Relaxed surfaces of ScIrIn5 (P4/mmm)

Miller indices refer to the conventional cell with roughly a = 4.6 Å, c = 7.3 Å. A slab's termination, or an adsorbate's site, needn't be the most stable one. Unless it was free, the lattice is the bulk crystal's, which may come from another functional.

A (112) slab (25 In, 5 Ir and 5 Sc atoms), relaxed in r2SCAN:
35
Lattice="6.4893 0 0 0 9.759 0 0 0 25.0245" pbc="T T F"
In 3.245 5.996 7.287
In 1.554 3.345 7.357
In 4.935 3.345 7.357
In 1.65 8.853 7.381
In 4.839 8.853 7.381
Sc 0 6.255 7.767
Ir 3.245 1.364 8.051
Ir 0 8.022 9.824
In 1.527 0.562 9.928
In 4.963 0.562 9.928
Sc 3.245 3.105 10.159
In 0 3.328 10.177
In 1.746 5.937 10.167
In 4.744 5.937 10.167
In 1.57 8.13 12.182
In 4.919 8.13 12.182
Sc 0 1.129 12.512
In 3.245 1.129 12.512
Ir 3.245 6.008 12.512
In 1.57 3.886 12.842
In 4.919 3.886 12.842
In 0 8.689 14.848
In 1.746 6.079 14.858
In 4.744 6.079 14.858
Sc 3.245 8.911 14.866
In 1.527 1.695 15.097
In 4.963 1.695 15.097
Ir 0 3.995 15.201
Ir 3.245 0.894 16.974
Sc 0 5.762 17.258
In 1.65 3.164 17.643
In 4.839 3.164 17.643
In 3.245 6.02 17.738
In 1.554 8.672 17.667
In 4.935 8.672 17.667

A (113) slab (60 In, 12 Ir and 12 Sc atoms), relaxed in r2SCAN with the first 30 atoms held:
84
Lattice="12.5859 0 0 -3.3459 12.5399 0 0 0 26.5688" pbc="T T F"
Ir 8.005 5.494 11.34
Ir 6.332 11.764 11.34
In 11.382 1.358 11.566
In 10.545 4.493 11.566
In 9.709 7.628 11.566
In 8.872 10.763 11.566
In 1.712 0.457 12.312
Sc 0.875 3.592 12.312
In 0.039 6.727 12.312
Sc -0.798 9.862 12.312
In 3.791 2.691 13.058
In 2.955 5.826 13.058
In 2.118 8.961 13.058
In 1.282 12.096 13.058
Ir 6.332 1.689 13.284
Ir 4.659 7.959 13.284
In 8.872 0.688 13.511
In 8.036 3.823 13.511
In 7.199 6.958 13.511
In 6.363 10.093 13.511
In 10.952 2.922 14.257
Sc 10.115 6.057 14.257
In 9.279 9.192 14.257
Sc 8.442 12.327 14.257
In 1.282 2.021 15.002
In 0.445 5.156 15.002
In -0.391 8.291 15.002
In -1.228 11.426 15.002
Ir 2.986 4.155 15.229
Ir 1.313 10.425 15.229
In 4.982 3.269 7.848
In 2.588 12.202 7.855
Ir 3.681 0.999 8.05
In 4.167 6.218 8.153
In 3.354 9.218 8.151
In 7.806 2.087 8.272
In 6.269 8.386 8.273
In 10.744 1.128 8.649
In 1.454 2.153 8.63
In 9.939 4.397 8.594
In 9.181 7.407 8.606
In 8.253 10.674 8.65
In -0.99 11.413 8.632
Sc 7.108 5.28 8.821
Sc 5.418 11.494 8.812
In 0.758 5.397 9.328
In 0.025 8.239 9.294
Ir -0.573 3.213 9.782
Ir -2.202 9.477 9.782
Sc 4.259 1.143 10.383
In 3.441 4.286 10.428
In 1.775 10.537 10.43
Sc 2.649 7.417 10.58
In 7.24 0.347 11.017
In 6.45 3.307 11.016
In 5.565 6.609 11.038
In 4.772 9.579 11.038
In 6.218 0.07 15.531
In 5.425 3.039 15.53
In 4.54 6.342 15.553
In 3.751 9.302 15.552
Sc 8.341 2.232 15.989
In 7.55 5.363 16.141
In 5.87 11.652 16.139
Sc 6.732 8.506 16.186
Ir 0.607 0.172 16.787
Ir -1.023 6.436 16.786
In 10.232 4.252 17.24
In 10.966 1.41 17.275
Sc 3.882 4.369 17.748
Sc 2.227 10.695 17.756
In 9.537 7.496 17.939
In 0.247 8.521 17.92
In 8.634 10.776 17.937
In -0.608 11.514 17.919
In 1.81 2.242 17.963
In 1.052 5.252 17.975
In 4.721 1.263 18.296
In 3.185 7.562 18.296
In 7.637 0.431 18.418
In 6.823 3.431 18.416
Ir 7.31 8.65 18.518
In 6.009 6.379 18.721
In 5.056 9.987 18.713

A (101) slab (40 In, 8 Ir and 8 Sc atoms), relaxed in r2SCAN:
56
Lattice="8.6129 0 0 0 9.1772 0 0 0 30.4328" pbc="T T F"
Sc 0.375 0 7.83
In 5.415 0 8.007
In 5.458 4.589 8.129
In 1.888 2.498 8.411
In 1.888 6.679 8.411
Ir 2.83 0 9.127
In 7.354 2.291 9.168
In 7.354 6.886 9.168
Ir 3.145 4.589 9.477
In 4.368 2.183 10.086
In 4.368 6.995 10.086
In 0.525 4.589 10.41
In 0.499 0 10.612
Sc 6.129 4.589 11.421
Sc 6.15 0 11.484
In 3.085 0 11.983
In 3.089 4.589 12.125
In 7.967 2.293 12.407
In 7.967 6.884 12.407
Ir 0.584 4.589 13.214
Ir 0.652 0 13.294
In 4.924 2.278 13.26
In 4.924 6.9 13.26
In 1.88 2.309 14.051
In 1.88 6.869 14.051
In 6.737 4.589 14.413
In 6.771 0 14.471
Sc 3.706 0 15.228
Sc 3.741 4.589 15.205
In 0.71 0 16.02
In 0.676 4.589 15.962
In 5.567 2.28 16.381
In 5.567 6.897 16.381
Ir 6.795 4.589 17.139
Ir 6.863 0 17.219
In 2.523 2.311 17.173
In 2.523 6.866 17.173
In 8.093 2.296 18.026
In 8.093 6.882 18.026
In 4.358 0 18.308
In 4.362 4.589 18.45
Sc 1.297 4.589 18.948
Sc 1.319 0 19.011
In 6.949 4.589 19.821
In 6.922 0 20.023
In 3.079 2.406 20.347
In 3.079 6.771 20.347
Ir 4.303 0 20.956
In 0.093 2.298 21.265
Ir 4.618 4.589 21.306
In 0.093 6.88 21.265
In 5.559 2.091 22.022
In 5.559 7.087 22.022
In 1.989 0 22.304
In 2.032 4.589 22.426
Sc 7.073 4.589 22.603

A (102) slab (40 In, 8 Ir and 8 Sc atoms), relaxed in r2SCAN:
56
Lattice="9.1772 0 0 0 11.7196 0 0 0 26.3153" pbc="T T F"
In 2.294 9.775 7.482
In 2.294 1.389 7.915
In 6.883 1.579 7.901
In 0.026 5.077 8.416
In 4.563 5.077 8.416
In 4.616 11.303 8.814
In 9.15 11.303 8.814
Ir 4.59 2.427 8.988
Ir 9.176 2.427 8.988
Sc 0.146 8.21 9.092
Sc 4.442 8.21 9.092
In 2.294 3.395 10.089
In 6.883 3.481 10.127
In 6.883 6.494 10.065
In 6.883 9.631 10.239
In 2.294 6.366 10.276
In 2.294 9.588 10.523
In -0.001 1.341 11.391
In 4.589 1.341 11.391
Ir 4.609 10.342 11.663
Ir 9.157 10.342 11.663
Sc 0.015 4.506 11.89
Sc 4.574 4.506 11.89
In 4.637 7.633 12.018
In 9.129 7.633 12.018
In 6.883 11.222 12.857
In 2.294 11.284 12.902
In 6.883 2.735 13.144
In 2.294 2.738 13.172
In 6.883 5.909 13.413
In 2.294 5.971 13.459
In 0.048 9.56 14.298
In 4.54 9.56 14.298
Sc 4.604 0.967 14.426
Sc 9.162 0.967 14.426
Ir 0.02 6.85 14.652
Ir 4.568 6.85 14.652
In 0.001 4.132 14.924
In 4.588 4.132 14.924
In 6.883 7.605 15.792
In 6.883 10.827 16.04
In 2.294 7.562 16.077
In 2.294 1.992 16.188
In 6.883 2.078 16.226
In 2.294 10.699 16.25
Sc 4.735 8.983 17.223
Sc 9.031 8.983 17.223
Ir 0.002 3.046 17.328
Ir 4.587 3.046 17.328
In 0.027 5.89 17.501
In 4.562 5.89 17.501
In 4.614 0.396 17.9
In 9.151 0.396 17.9
In 2.294 3.894 18.415
In 6.883 4.084 18.4
In 6.883 7.417 18.833
